Relaxed surfaces of CaCs2H4 (I4/mmm)

Miller indices refer to the conventional cell with roughly a = 4.6 Å, c = 15.7 Å. A slab's termination, or an adsorbate's site, needn't be the most stable one. Unless it was free, the lattice is the bulk crystal's, which may come from another functional.

A (001) slab (2 Ca, 4 Cs and 8 H atoms), relaxed in r2SCAN:
14
Lattice="4.5912 0 0 0 4.5912 0 0 0 28.7397" pbc="T T F"
H 0 0 8.198
Cs 2.296 2.296 8.174
Ca 0 0 10.484
H 2.296 0 10.484
H 0 2.296 10.484
H 0 0 12.787
Cs 2.296 2.296 12.786
Cs 0 0 15.953
H 2.296 2.296 15.953
H 2.296 0 18.256
H 0 2.296 18.256
Ca 2.296 2.296 18.256
H 2.296 2.296 20.541
Cs 0 0 20.566
